Relaxed point defects in Ti3O8Tl4 (P-3m1)

Each is one defect in a periodic cell, named by the atoms that it adds and removes. Nearby atoms may have rearranged, and its site needn't be the most stable one. Unless it was free, the lattice is the bulk crystal's, which may come from another functional.

O in place of one Ti atom (O33Ti11Tl16, charge -1, atomic moments summing to 0.9 μB), loosely relaxed in r2SCAN+rVV10:
60
Lattice="-2.9854 5.1708 -8.7308 -2.9854 5.1708 8.7308 5.9707 10.3416 0" pbc="T T T"
Tl -0.024 10.358 -6.284
Tl -2.906 5.118 -6.247
Tl 3.012 12.026 -5.706
Tl -0.01 7.258 -5.579
Tl 0.126 13.756 -3.073
Tl -2.995 8.748 -2.935
Tl -2.998 5.191 -2.485
Tl 0.037 10.329 -2.525
O -2.98 12.474 -1.335
O 1.306 4.307 -1.203
O -4.502 9.229 -1.182
O -1.477 9.235 -1.193
O -1.294 14.644 -1.184
O -1.4 4.177 -1.054
O -2.994 6.995 -1.072
O 2.985 7.037 -1.073
O 0.021 1.85 -1.048
O 0.032 6.846 -1.026
O 1.643 9.392 -1.026
O 4.342 9.383 -1.007
O 2.989 12.017 -0.962
O -0.015 12.187 -1.046
O 1.398 14.52 -1.037
O -0.04 17.178 -0.997
Ti -1.556 13.061 -0.273
Ti -0.113 5.19 0.016
Ti 1.459 7.688 -0.022
Ti -4.419 7.863 -0.019
Ti -1.562 7.872 -0.032
Ti 1.484 12.892 0.042
Ti -1.467 18.037 -0.004
Ti -1.466 2.543 0.057
Ti 2.979 10.259 0.056
Ti 0.092 15.525 0.059
O -2.995 10.675 0.571
O -2.983 13.661 0.944
O 0.045 3.433 0.976
O 1.361 6.075 1.046
O -0.038 13.759 0.992
O -1.339 6.033 1.088
O -2.988 8.307 1.122
O 0.014 8.43 1.079
O 2.979 8.577 1.06
O 1.605 11.244 1.12
O -4.142 11.317 1.06
O -1.843 11.31 1.06
O 4.373 11.253 1.126
O 2.993 13.587 1.108
O -1.37 16.408 1.073
O 1.339 16.372 1.111
O -0.02 18.766 1.106
Tl -0.083 10.287 2.448
Tl -2.972 5.175 2.531
Tl -0.027 6.865 3.015
Tl 2.985 12.052 3.058
Tl -3.117 8.584 5.646
Tl 0.018 13.837 5.729
Tl 0.017 10.393 6.14
Tl 2.951 15.5 6.222
Ti -1.423 7.903 8.451

O in place of one Ti atom (O33Ti11Tl16, charge -3, atomic moments summing to 0.8 μB), loosely relaxed in r2SCAN+rVV10:
60
Lattice="-2.9854 5.1708 -8.7308 -2.9854 5.1708 8.7308 5.9707 10.3416 0" pbc="T T T"
O -1.494 6.304 -7.446
Tl 0.002 10.364 -6.256
Tl 2.93 15.423 -6.287
Tl 3.018 12.116 -5.815
Tl -0.335 7.054 -5.553
Tl -2.992 8.63 -3.092
Tl -0.07 13.742 -2.986
Tl 0.043 10.411 -2.532
Tl 2.965 15.487 -2.542
O -4.55 9.19 -1.426
O -1.468 9.154 -1.383
O -3.013 6.989 -1.15
O -1.394 4.185 -1.099
O 0.058 6.817 -1.062
O 2.935 7.032 -1.094
O 1.596 9.386 -1.079
O 4.279 9.393 -1.106
O -3.027 12.384 -1.138
O 1.34 14.525 -1.113
O -0.134 17.165 -1.11
O -0.022 1.842 -1.029
O 1.303 4.232 -1.007
O 2.935 12.049 -1.02
O -0.033 12.171 -0.956
O -1.374 14.532 -1.049
Ti -4.443 7.899 -0.156
Ti 1.407 7.702 -0.051
Ti -1.605 7.889 -0.084
Ti -1.478 2.575 0.018
Ti -0.061 5.145 -0.002
Ti 2.946 10.297 -0.004
Ti -4.422 12.781 -0.017
Ti -1.573 12.908 -0.002
Ti 1.469 12.917 0.011
Ti 0.025 15.516 -0.009
O -1.808 10.934 0.689
O -0.03 18.814 0.93
O -0.132 3.473 1.049
O -1.387 6.094 1.007
O -3.049 8.418 0.96
O -0.04 8.463 1.003
O 2.951 8.62 1.003
O 4.314 11.259 1.048
O 0.056 13.874 1.021
O -1.392 16.462 1.036
O 1.312 16.453 0.976
O 1.326 6.106 1.084
O 1.628 11.269 1.085
O -2.965 13.602 1.124
O 2.964 13.624 1.065
O -1.219 11.617 1.699
Tl 2.924 15.567 2.391
Tl 0.484 10.004 2.686
Tl -0.119 6.772 2.957
Tl 3.079 12.141 3.011
Tl -0.072 13.758 5.699
Tl -2.955 8.6 5.755
Tl 2.852 15.563 6.15
Tl -0.061 10.265 6.309
Ti 1.495 12.884 8.643

O in place of one Ti atom (O33Ti11Tl16, charge +3, atomic moments summing to 0.9 μB), loosely relaxed in r2SCAN+rVV10:
60
Lattice="-2.9854 5.1708 -8.7308 -2.9854 5.1708 8.7308 5.9707 10.3416 0" pbc="T T T"
Tl -2.765 5.116 -6.341
Tl -0.03 10.463 -6.162
Tl 3.007 12.12 -5.772
Tl -0.018 6.994 -5.193
Tl -2.72 8.684 -3.175
Tl -0.147 13.602 -2.965
Tl 2.881 15.396 -2.596
Tl 0.125 10.427 -2.454
O -4.529 8.827 -1.735
O -0.031 2.026 -1.241
O -2.895 6.967 -1.209
O 4.219 9.418 -1.195
O -1.397 4.219 -1.079
O 1.403 4.294 -1.126
O 2.963 7.051 -1.15
O -1.303 9.293 -1.053
O 1.291 14.429 -1.056
O -0.146 17.053 -1.149
O 0.053 6.829 -1.04
O 1.55 9.431 -0.858
O -2.887 12.136 -0.936
O 2.898 12.094 -0.928
O -1.442 14.463 -0.895
O -0.094 12.042 -0.562
O -3.171 10.931 -0.27
Ti 1.537 7.61 -0.05
Ti -4.376 7.684 -0.114
Ti -1.601 7.778 -0.112
Ti -0.008 15.536 -0.067
Ti -1.473 18.014 -0.088
Ti 1.469 2.918 0.012
Ti -0.16 5.255 0.005
Ti 4.368 12.955 -0.002
Ti 2.979 10.257 0.13
Ti 1.508 12.966 0.13
Ti -1.424 13.086 0.419
O -4.309 11.18 0.496
O 0.052 18.926 0.707
O -3.049 8.381 0.93
O 4.508 11.241 0.927
O 1.354 16.432 0.941
O -0.007 3.44 0.995
O 3.071 8.547 1.009
O -1.362 16.504 1.05
O -1.39 6.052 1.078
O 1.35 6.07 1.053
Tl -0.308 10.295 1.086
O 0.03 8.292 1.188
O -3.127 13.641 1.229
O 3.016 13.624 1.151
O 0.068 13.939 1.196
O 1.731 11.233 1.271
O -1.535 11.743 1.818
Tl 2.91 15.578 2.573
Tl -0.057 6.882 3.121
Tl 3.07 11.987 3.179
Tl -3.012 8.744 5.576
Tl -0.007 13.874 5.607
Tl 0.118 10.35 6.131
Tl -2.799 5.181 7.318

O in place of one Tl atom (O33Ti12Tl15, charge +1), loosely relaxed in r2SCAN+rVV10:
60
Lattice="-2.9854 5.1708 -8.7308 -2.9854 5.1708 8.7308 5.9707 10.3416 0" pbc="T T T"
Ti 1.484 12.937 -8.672
O -0.571 7.213 -6.664
Tl -0.07 10.321 -6.166
Tl -2.994 5.23 -6.149
Tl 2.936 12.085 -5.649
Tl -3.046 8.574 -3.059
Tl -0.003 13.851 -3.033
Tl 0.048 10.335 -2.527
Tl 2.933 15.537 -2.449
O 0.012 1.836 -1.154
O 1.404 4.239 -1.167
O -1.328 4.214 -1.136
O -0.008 6.891 -1.06
O -1.626 9.36 -1.123
O -2.97 12.059 -1.074
O 0.038 12.246 -1.104
O -3.042 7.068 -1.033
O 2.994 7.057 -1.015
O 1.633 9.407 -1.048
O 4.349 9.397 -1.008
O 2.986 12.083 -1.046
O 1.314 14.61 -1.024
O -0.017 17.244 -0.954
O -4.382 9.473 -0.92
O -1.44 14.567 -0.911
Ti -1.494 2.602 -0.002
Ti -0.008 5.173 -0.017
Ti -1.483 7.696 -0.027
Ti 1.492 7.767 0.005
Ti -2.851 10.273 -0.049
Ti 2.983 10.347 0.01
Ti -1.367 12.841 -0.03
Ti 1.549 12.955 -0.007
Ti -0.036 15.516 0.081
Ti 1.477 18.123 0.081
O 0.042 3.433 0.905
O -1.543 11.224 0.92
O -1.37 6.059 0.999
O 1.345 6.083 1.017
O -0.024 8.435 1.041
O -2.93 8.624 1.036
O 4.366 11.314 1.032
O 0.019 13.744 1.05
O 3.028 13.675 1.017
O 2.953 8.641 1.06
O 1.638 11.317 1.051
O -1.377 16.458 1.131
O 1.336 16.463 1.129
O -0.008 18.817 1.133
O -4.234 11.447 1.165
O -3.077 13.443 1.178
Tl -2.988 5.181 2.524
Tl -0.097 10.382 2.513
Tl -0.018 6.933 3.014
Tl 2.94 12.052 3.024
Tl -3.113 8.687 5.547
Tl 0.014 13.778 5.706
Tl 0.112 10.406 6.221
Tl 2.982 15.398 6.222
Ti -1.531 7.779 8.398

O in place of one Tl atom (O33Ti12Tl15, charge +3), loosely relaxed in r2SCAN+rVV10:
60
Lattice="-2.9854 5.1708 -8.7308 -2.9854 5.1708 8.7308 5.9707 10.3416 0" pbc="T T T"
Ti -1.478 7.74 -8.668
O 2.678 13.962 -7.559
O 2.613 15.298 -7.148
Tl 0.026 10.368 -6.21
Tl -0.213 6.778 -5.619
Tl 2.952 12.326 -5.574
Tl -2.965 8.725 -3.115
Tl 0.047 13.817 -2.935
Tl 2.926 15.478 -2.599
Tl -0.07 10.466 -2.48
O -1.375 4.223 -1.128
O 1.358 4.212 -1.093
O -0.017 6.88 -1.076
O -3.013 7.031 -1.119
O 2.961 7.012 -1.132
O -1.639 9.396 -1.088
O 1.585 9.403 -1.138
O 4.319 9.387 -1.134
O -0.006 1.806 -1.002
O -4.4 9.434 -1.002
O -2.903 12.104 -1.003
O 3.046 12.049 -0.942
O 0.068 12.253 -0.909
O -1.298 14.62 -0.906
O 0.013 17.299 -0.932
O 1.451 14.632 -0.845
Ti -1.473 2.72 -0.123
Ti -4.355 7.709 -0.111
Ti 2.865 10.282 -0.123
Ti 0.076 5.187 -0.04
Ti 1.459 7.741 -0.021
Ti -1.441 7.786 -0.046
Ti -2.977 10.344 0.071
Ti -1.523 12.908 0.073
Ti 1.491 12.958 0.147
Ti 0.022 15.499 0.151
O 2.9 8.573 0.929
O 0.006 3.471 0.978
O -1.365 6.096 1
O 1.367 6.109 1.004
O -0.005 8.467 1.001
O -2.959 8.602 0.986
O -4.29 11.303 1.039
O 1.746 11.24 1.116
O -1.623 11.271 1.119
O -2.992 13.637 1.11
O -1.337 16.58 1.125
O 4.468 10.851 1.178
O 3.13 13.526 1.191
O 0.072 13.831 1.177
O 1.336 16.629 1.2
Tl -2.949 5.187 2.392
Tl 0.043 10.346 2.517
Tl -0.014 6.891 3.047
Tl 3.194 11.922 3.147
Tl -0.087 13.731 5.529
Tl -2.873 8.575 5.609
Tl 0.076 10.226 6.25
Tl 2.967 15.496 6.327
Ti 1.375 12.852 8.613

O in place of one Tl atom (O33Ti12Tl15, charge -1), loosely relaxed in r2SCAN+rVV10:
60
Lattice="-2.9854 5.1708 -8.7308 -2.9854 5.1708 8.7308 5.9707 10.3416 0" pbc="T T T"
Ti 1.52 12.897 -8.65
Tl -0.083 10.231 -6.494
Tl -2.772 5.211 -6.251
O -1.311 10.232 -4.845
Tl -2.916 8.594 -3.304
Tl -0.032 13.766 -3.005
Tl 0.154 10.329 -2.628
Tl 2.961 15.447 -2.521
O -1.627 9.315 -1.268
O -0.01 1.844 -1.118
O -1.364 4.168 -1.092
O 1.365 4.198 -1.099
O 0.058 6.842 -1.085
O -3.011 6.954 -1.077
O -4.368 9.294 -1.146
O -2.955 12.07 -1.117
O 0.043 12.201 -1.082
O 1.712 9.333 -1.018
O 4.387 9.314 -0.958
O 2.991 11.976 -1.009
O -1.319 14.547 -0.991
O 1.383 14.527 -0.992
O 3.026 6.966 -0.947
O -0.051 17.131 -0.935
Ti -4.429 7.733 -0.078
Ti -1.476 7.749 -0.097
Ti -2.955 10.337 -0.139
Ti -0.043 5.117 -0.044
Ti 1.465 7.714 0
Ti 1.519 12.808 0.001
Ti 4.495 12.848 -0.02
Ti -4.459 12.869 -0.035
Ti -1.461 12.861 0.035
Ti 2.998 10.243 0.099
Ti 0.092 15.414 0.059
O -4.342 11.196 0.839
O -1.363 6.071 0.937
O -2.947 8.595 0.916
O -1.597 11.167 0.877
O 0.016 3.393 0.979
O -0.028 8.449 0.954
O -2.975 13.568 1.022
O 3.013 13.566 1.048
O 1.307 6.083 1.074
O 2.997 8.568 1.113
O 1.634 11.211 1.097
O 4.385 11.237 1.079
O 0.02 13.687 1.066
O 1.371 16.398 1.101
O 0.037 18.731 1.102
O -1.362 16.352 1.287
Tl -2.892 5.137 2.458
Tl -0.167 10.275 2.514
Tl 3.015 12.017 3.03
Tl 0.14 17.261 3.083
Tl 0.024 6.727 3.216
Tl -2.946 8.586 5.671
Tl 0.062 13.687 5.754
Tl 2.948 15.447 6.214
Tl 0.065 10.311 6.278

O in place of one Tl atom (O33Ti12Tl15, charge -3), loosely relaxed in r2SCAN+rVV10:
60
Lattice="-2.9854 5.1708 -8.7308 -2.9854 5.1708 8.7308 5.9707 10.3416 0" pbc="T T T"
Ti -1.422 8.076 -7.575
Tl -2.808 5.21 -6.26
Tl 0.213 10.251 -5.998
O -1.412 8.371 -5.858
Tl -2.915 8.593 -3.202
Tl 0.079 13.779 -3.127
Tl 2.868 8.488 -2.969
Tl -2.925 5.236 -2.587
Tl -0.018 10.299 -2.487
O -2.7 11.944 -1.304
O -1.224 14.597 -1.269
O -0.207 1.754 -1.231
O -1.379 4.214 -1.163
O 0.113 12.238 -1.211
O 1.45 14.592 -1.175
O -2.952 7.036 -1.076
O -1.613 9.339 -1.099
O 4.283 9.346 -1.119
O -4.341 9.413 -1.104
O 2.942 11.964 -1.073
O 0.02 17.284 -1.111
O 2.95 6.981 -1.008
O 1.576 9.321 -1.025
O 0.023 6.851 -0.942
O 1.323 4.18 -0.703
Ti -3.013 10.5 -0.199
Ti -4.372 7.755 -0.066
Ti 4.527 12.726 -0.092
Ti -1.457 12.848 -0.146
Ti 1.548 13.008 -0.115
Ti -0.024 15.526 -0.084
Ti -0.155 5.074 -0.048
Ti 2.819 10.285 0.006
Ti -1.41 18.141 -0.047
Ti 1.543 7.575 0.149
Ti -1.451 7.834 0.067
O -1.581 11.268 0.866
O -4.312 11.4 0.936
O -2.642 13.809 0.908
O 0.079 13.816 0.889
O -1.302 16.438 0.947
O -2.989 8.612 0.997
O 3.005 8.587 1.043
O 4.326 11.201 1.036
O 1.582 11.251 1.046
O 2.945 13.588 0.997
O 1.378 16.458 0.978
O 0.013 18.808 1.017
O -0.347 3.465 1.095
O -1.399 6.135 1.107
O 0.001 8.461 1.137
O 1.367 6.085 1.243
Tl 2.946 15.442 2.429
Tl -0.186 10.461 2.517
Tl 3.004 12.05 2.917
Tl 0.054 17.25 2.933
Tl -0.045 6.801 3.051
Tl -2.788 8.485 5.825
Tl 2.947 15.368 6.15
Tl -0.157 10.204 6.389

O in place of one Tl atom (O33Ti12Tl15, charge +2, atomic moments summing to 0.9 μB), loosely relaxed in r2SCAN+rVV10:
60
Lattice="-2.9854 5.1708 -8.7308 -2.9854 5.1708 8.7308 5.9707 10.3416 0" pbc="T T T"
Ti -1.499 7.738 -8.664
O 2.674 13.986 -7.505
O 2.602 15.295 -7.086
Tl 0.02 10.366 -6.204
Tl -0.195 6.788 -5.651
Tl 2.999 12.204 -5.57
Tl -2.98 8.765 -3.099
Tl 0.038 13.814 -2.914
Tl 2.935 15.478 -2.63
Tl -0.081 10.479 -2.489
O -1.375 4.232 -1.155
O -2.998 7.025 -1.159
O 1.36 4.199 -1.094
O 0.008 6.889 -1.105
O 2.957 7.012 -1.14
O -1.649 9.404 -1.097
O 1.582 9.401 -1.145
O 4.306 9.38 -1.091
O -0.011 1.829 -0.979
O -4.385 9.414 -0.976
O 3.055 12.029 -0.957
O -2.907 12.099 -0.994
O 0 17.317 -0.955
O 0.071 12.258 -0.898
O -1.296 14.621 -0.896
O 1.452 14.634 -0.86
Ti -1.475 2.732 -0.141
Ti -4.341 7.693 -0.142
Ti -1.434 7.773 -0.059
Ti 2.86 10.271 -0.141
Ti 0.065 5.196 -0.047
Ti 1.456 7.74 -0.013
Ti -2.987 10.322 0.075
Ti -1.53 12.902 0.068
Ti 1.502 12.965 0.163
Ti 0.029 15.506 0.165
O 2.892 8.569 0.943
O 0 3.489 0.988
O -1.35 6.104 0.952
O 1.368 6.108 0.996
O -0.005 8.471 0.989
O -2.942 8.579 0.987
O 1.76 11.242 1.121
O -4.299 11.295 1.053
O -1.62 11.273 1.116
O -2.989 13.636 1.11
O -1.329 16.592 1.127
O 4.49 10.84 1.225
O 3.142 13.497 1.165
O 0.098 13.847 1.192
O 1.313 16.658 1.17
Tl -2.947 5.192 2.471
Tl 0.04 10.341 2.524
Tl -0.047 6.879 3.022
Tl 3.102 12.019 3.161
Tl -2.849 8.543 5.634
Tl -0.068 13.746 5.553
Tl 0.075 10.214 6.243
Tl 2.967 15.5 6.256
Ti 1.365 12.853 8.592

O in place of one Tl atom (O33Ti12Tl15, charge -2, atomic moments summing to 0.8 μB), loosely relaxed in r2SCAN+rVV10:
60
Lattice="-2.9854 5.1708 -8.7308 -2.9854 5.1708 8.7308 5.9707 10.3416 0" pbc="T T T"
Tl -2.766 5.2 -6.262
Tl -0.095 10.141 -6.237
Tl 3.04 12.033 -5.708
O -1.704 10.247 -4.66
Tl -2.972 8.56 -3.421
Tl -0.007 13.746 -3.01
Tl 0.109 10.311 -2.634
Tl 2.995 15.457 -2.509
O -1.614 9.287 -1.268
O -4.337 9.294 -1.167
O -0.013 1.844 -1.123
O 1.368 4.196 -1.086
O -2.952 12.064 -1.137
O 0.05 12.198 -1.098
O -1.309 14.54 -1.051
O -1.343 4.183 -1.046
O 0.092 6.821 -1.045
O -2.974 6.928 -1.042
O 3.025 6.984 -0.978
O 1.705 9.324 -0.991
O 4.387 9.335 -0.991
O 3.008 11.988 -1.022
O 1.391 14.527 -1.028
O -0.007 17.16 -0.998
Ti -2.932 10.329 -0.17
Ti -4.405 7.731 -0.094
Ti -1.447 7.741 -0.094
Ti 0.008 5.121 0.03
Ti 1.515 12.83 -0.029
Ti -4.441 12.859 -0.023
Ti -1.473 12.884 0.03
Ti 4.502 12.854 -0.021
Ti 0.056 15.455 0.035
Ti 1.502 7.686 0.063
Ti 3.006 10.239 0.062
Ti -1.447 18.036 0.078
O -4.328 11.178 0.83
O -2.928 8.601 0.912
O -1.581 11.175 0.853
O 0.04 3.371 1.005
O -1.334 6.07 0.988
O -0.007 8.455 0.968
O -2.974 13.571 0.991
O 3.016 13.569 1.05
O 0.018 13.709 1.037
O 1.364 6.06 1.122
O 3.032 8.567 1.11
O 1.645 11.225 1.076
O 4.392 11.24 1.083
O -1.33 16.384 1.138
O 1.384 16.398 1.074
O 0.061 18.745 1.075
Tl -2.907 5.134 2.449
Tl -0.153 10.31 2.488
Tl 3.012 12.003 3.004
Tl -0.081 6.831 3.289
Tl -2.959 8.607 5.704
Tl 0.03 13.708 5.773
Tl 2.969 15.439 6.215
Tl 0.045 10.317 6.272

Ti in place of one O atom (O31Ti13Tl16, charge +2, atomic moments summing to 1.4 μB), loosely relaxed in r2SCAN+rVV10:
60
Lattice="-2.9854 5.1708 -8.7308 -2.9854 5.1708 8.7308 5.9707 10.3416 0" pbc="T T T"
Tl -2.536 5.464 -6.873
Tl -0.181 10.178 -6.227
Tl 2.816 12.121 -5.676
Tl -0.303 3.413 -3.31
Tl 0.021 13.854 -3.285
Tl -3.212 8.54 -3.208
Tl 2.906 15.535 -2.585
Tl 0.068 10.531 -2.503
O 1.184 4.298 -1.327
O -1.715 9.414 -1.267
O -3.157 7.08 -1.162
O -1.393 14.572 -1.203
O -1.476 4.134 -1.139
O -0.129 6.952 -1.127
O 2.894 7.11 -1.059
O -3.235 12.046 -1.122
O 1.279 14.574 -1.059
O -4.524 9.47 -0.996
O 1.564 9.475 -1.004
O 2.946 12.058 -1.003
O -0.137 17.21 -1.004
O 4.296 9.439 -0.928
O -0.026 1.711 -0.756
O -0.094 12.084 -0.672
Ti -2.952 10.254 -0.291
Ti 1.377 2.871 -0.249
Ti -1.776 13.034 -0.223
Ti -0.175 5.299 -0.139
Ti 1.59 13.031 -0.136
Ti 1.399 18.059 -0.07
Ti 4.39 7.739 0.046
Ti -1.569 7.766 0.015
Ti 1.39 7.804 -0.017
Ti -1.514 2.635 0.068
Ti 2.97 10.313 0.087
Ti -0.114 15.514 0.078
O -0.052 3.581 0.942
O -1.54 6.107 0.898
O 1.204 6.093 0.932
O -3.067 8.648 0.899
O -3.171 13.624 0.914
O -0.148 8.496 0.969
O -1.956 11.214 1.046
O 1.26 16.446 1.03
O 2.855 8.601 1.064
O 2.923 13.646 1.087
O -0.139 13.749 1.134
O -1.491 16.391 1.061
O -0.105 18.778 1.109
O 1.546 11.303 1.196
O 4.221 11.3 1.202
Ti -0.235 11.795 1.469
Tl 2.861 15.539 2.545
Tl -0.038 6.479 3.128
Tl 0.475 9.556 3.213
Tl 2.99 12.077 3.155
Tl -2.265 11.545 3.771
Tl -0.009 13.924 5.675
Tl -0.019 10.523 6.168
Tl 2.867 15.612 6.233

Ti in place of one O atom (O31Ti13Tl16, charge +4), loosely relaxed in r2SCAN+rVV10:
60
Lattice="-2.9854 5.1708 -8.7308 -2.9854 5.1708 8.7308 5.9707 10.3416 0" pbc="T T T"
Ti -1.542 7.799 -8.486
Tl -2.919 5.102 -6.16
Tl 0.082 10.359 -6.106
Tl 3.012 12.066 -5.668
Tl 0.026 6.984 -5.42
Tl -3.583 8.219 -3.492
Tl 0.131 14.271 -3.358
Tl 2.853 8.697 -3.153
Tl -1.528 11.142 -3.011
Tl -2.819 5.135 -2.492
O -2.911 7.144 -1.177
O -4.362 9.426 -1.159
O 1.577 9.45 -1.168
O -1.342 14.618 -1.195
O 2.968 7.047 -1.086
O 4.338 9.404 -1.111
O 1.39 14.483 -1.098
O 0.05 17.216 -1.112
O 0.049 6.817 -0.966
O -1.503 9.651 -0.891
O -0.123 12.03 -0.872
O -2.915 12.051 -0.915
O 3.073 12.076 -0.936
O 0.022 1.848 -0.801
O -1.376 4.216 -0.833
O 1.376 4.225 -0.846
Ti 0.231 10.23 -0.268
Ti -1.517 7.69 -0.086
Ti -3.216 10.28 -0.088
Ti -1.548 13.199 -0.111
Ti -1.421 18.05 -0.082
Ti 3.175 10.311 0.035
Ti 1.546 12.997 0
Ti 0.081 15.546 -0.006
Ti 1.508 18.055 -0.018
Ti -1.484 2.571 0.141
Ti -0.016 5.17 0.102
Ti 1.607 7.606 0.083
O -3.01 8.62 0.945
O 0.063 8.682 0.891
O 1.47 11.106 0.923
O 3.038 8.59 0.978
O -0.009 13.838 0.965
O -1.317 16.433 0.968
O 1.442 16.432 0.966
O 0.041 18.795 0.953
O -1.38 6.242 1.081
O 0.023 3.451 1.229
O 1.346 6.178 1.219
O 4.282 11.222 1.207
O -4.191 11.26 1.192
O 2.887 13.522 1.197
O -2.873 13.599 1.157
Tl -2.958 5.133 2.587
Tl -0.188 10.385 2.921
Tl -0.17 7.132 3.114
Tl 2.748 11.882 3.155
Tl -3.019 8.569 5.764
Tl -3.046 5.314 6.205
Tl -0.192 10.355 6.245

Ti in place of one O atom (O31Ti13Tl16, charge +6), loosely relaxed in r2SCAN+rVV10:
60
Lattice="-2.9854 5.1708 -8.7308 -2.9854 5.1708 8.7308 5.9707 10.3416 0" pbc="T T T"
Ti -1.554 7.849 -8.545
Tl 0.073 10.407 -6.193
Tl 2.979 15.433 -6.141
Tl 2.927 12.071 -5.708
Tl 0.041 6.931 -5.462
Tl -3.543 8.269 -3.317
Tl 2.736 8.831 -3.202
Tl 0.598 13.384 -3.076
Tl -1.631 10.985 -2.892
Tl -2.877 5.157 -2.483
O -1.342 14.585 -1.301
O 2.91 7.103 -1.176
O -2.927 7.198 -1.161
O -4.407 9.453 -1.174
O 4.284 9.467 -1.152
O 0.009 17.265 -1.171
O 1.483 9.514 -1.104
O 1.386 14.457 -1.061
O -0.035 6.895 -0.959
O -1.396 4.253 -0.89
O 1.365 4.261 -0.884
O -2.968 12.051 -0.916
O 2.993 12.117 -0.917
O -0.001 1.873 -0.831
O -0.159 12.018 -0.807
O -1.541 9.69 -0.723
Ti -1.584 13.23 -0.161
Ti 0.013 15.599 -0.154
Ti 0.212 10.246 -0.086
Ti -3.3 10.306 -0.058
Ti 1.537 7.6 -0.023
Ti -1.586 7.734 -0.009
Ti 3.163 10.39 -0.011
Ti 1.431 18.099 0.001
Ti -1.497 2.605 0.076
Ti -0.032 5.18 0.076
Ti 1.471 13.038 0.176
O -1.39 16.447 0.843
O 2.994 8.613 0.943
O 1.361 16.445 0.892
O -0.045 18.824 0.918
O -3.116 8.63 0.992
O 0.063 8.687 1.021
O 1.456 11.148 1.047
O -0.088 13.894 0.953
O -1.432 6.232 1.096
O -2.894 13.601 1.142
O -0.003 3.499 1.178
O 1.315 6.199 1.159
O -4.232 11.289 1.221
O 4.272 11.274 1.173
O 2.888 13.599 1.221
Tl 2.841 15.596 2.571
Tl 1.689 9.383 2.966
Tl -0.364 6.964 3.117
Tl 3.052 12.254 3.257
Tl -2.981 8.634 5.711
Tl -3.093 5.366 6.139
Tl -0.124 10.393 6.056
Ti 1.485 12.917 8.585

Ti in place of one O atom (O31Ti13Tl16, charge +3, atomic moments summing to 2 μB), loosely relaxed in r2SCAN+rVV10:
60
Lattice="-2.9854 5.1708 -8.7308 -2.9854 5.1708 8.7308 5.9707 10.3416 0" pbc="T T T"
Tl -2.521 5.45 -6.931
Tl -0.198 10.244 -6.242
Tl 2.794 12.168 -5.653
Tl -0.257 3.38 -3.228
Tl -3.073 8.55 -3.198
Tl 0.035 13.833 -3.138
Tl 2.867 15.544 -2.589
Tl 0.044 10.539 -2.489
O 1.214 4.316 -1.316
O -1.485 4.171 -1.173
O -3.15 7.088 -1.157
O -1.711 9.42 -1.206
O -1.432 14.556 -1.161
O -0.135 6.96 -1.129
O 2.887 7.106 -1.083
O -3.229 12.035 -1.064
O 1.249 14.567 -1.058
O 1.561 9.482 -1.017
O 2.896 12.068 -1
O -0.146 17.216 -0.994
O -0.054 1.792 -0.906
O 4.288 9.443 -0.949
O -4.528 9.478 -0.939
O -0.116 12.053 -0.603
Ti 1.365 2.877 -0.25
Ti -0.191 5.297 -0.166
Ti -2.966 10.247 -0.234
Ti -1.79 13.034 -0.152
Ti 1.406 7.769 -0.079
Ti 1.558 13.043 -0.081
Ti 1.395 18.022 -0.075
Ti 4.404 7.738 0.045
Ti 4.435 12.97 0.016
Ti -1.571 7.785 0.056
Ti 2.965 10.315 0.053
Ti -0.148 15.471 0.122
O -0.072 3.568 0.911
O -1.535 6.099 0.913
O 1.196 6.092 0.919
O -3.065 8.619 0.934
O -0.136 8.501 0.996
O -3.205 13.603 0.971
O 1.235 16.439 1.043
O 2.832 8.605 1.052
O -1.993 11.209 1.125
O 4.278 11.32 1.133
O 2.927 13.658 1.082
O -0.157 13.765 1.142
O -1.519 16.413 1.066
O -0.123 18.781 1.111
O 1.603 11.274 1.268
Ti -0.212 11.713 1.472
Tl 2.803 15.537 2.543
Tl 0.924 9.367 3.014
Tl -0.154 6.372 3.051
Tl 3.145 12.127 3.138
Tl -2.526 11.859 3.605
Tl -0.001 13.94 5.673
Tl -0.01 10.52 6.098
Tl 2.914 15.54 6.223

Ti in place of one O atom (O31Ti13Tl16, charge +1, atomic moments summing to 0.8 μB), loosely relaxed in r2SCAN+rVV10:
60
Lattice="-2.9854 5.1708 -8.7308 -2.9854 5.1708 8.7308 5.9707 10.3416 0" pbc="T T T"
Tl -2.558 5.441 -6.837
Tl -0.199 10.148 -6.213
Tl 2.825 12.135 -5.694
Tl 0.051 13.881 -3.341
Tl -3.243 8.534 -3.228
Tl 2.954 15.491 -2.588
Tl 0.086 10.544 -2.493
O 1.163 4.272 -1.325
O -1.712 9.415 -1.285
O -0.129 6.93 -1.152
O -3.157 7.061 -1.202
O -1.388 14.582 -1.236
O -1.481 4.096 -1.099
O 2.893 7.116 -1.084
O -3.247 12.053 -1.132
O -4.521 9.453 -1.049
O 1.561 9.471 -1.005
O 2.965 12.048 -0.961
O 1.292 14.573 -1.032
O -0.146 17.208 -1.022
O 4.294 9.452 -0.896
O -0.098 12.088 -0.663
O -0.02 1.647 -0.616
Ti -2.961 10.246 -0.317
Ti 1.373 2.856 -0.234
Ti -1.771 13.045 -0.236
Ti -0.176 5.282 -0.143
Ti 1.597 13.022 -0.13
Ti 1.401 18.037 -0.1
Ti 4.393 7.741 0.035
Ti -1.561 7.755 -0.016
Ti 1.39 7.796 -0.04
Ti -1.507 2.637 0.131
Ti 2.959 10.303 0.133
Ti -0.124 15.496 0.071
O -1.552 6.104 0.881
O 1.209 6.082 0.913
O -3.065 8.64 0.863
O -3.174 13.628 0.904
O -0.049 3.597 0.978
O -0.151 8.473 0.955
O -1.976 11.204 1.025
O 1.261 16.449 1.021
O 2.843 8.567 1.064
O 2.902 13.632 1.12
O -0.152 13.763 1.139
O -1.489 16.393 1.062
O -0.09 18.772 1.086
O 1.506 11.306 1.199
O 4.181 11.28 1.264
Ti -0.283 11.813 1.47
Tl 2.854 15.549 2.534
Tl -0.051 6.616 3.09
Tl 2.991 12.067 3.237
Tl 0.498 9.653 3.281
Tl -2.143 11.529 3.815
Tl -3.227 8.64 5.252
Tl 0.018 13.938 5.653
Tl -0.043 10.522 6.188
Tl 2.837 15.704 6.252
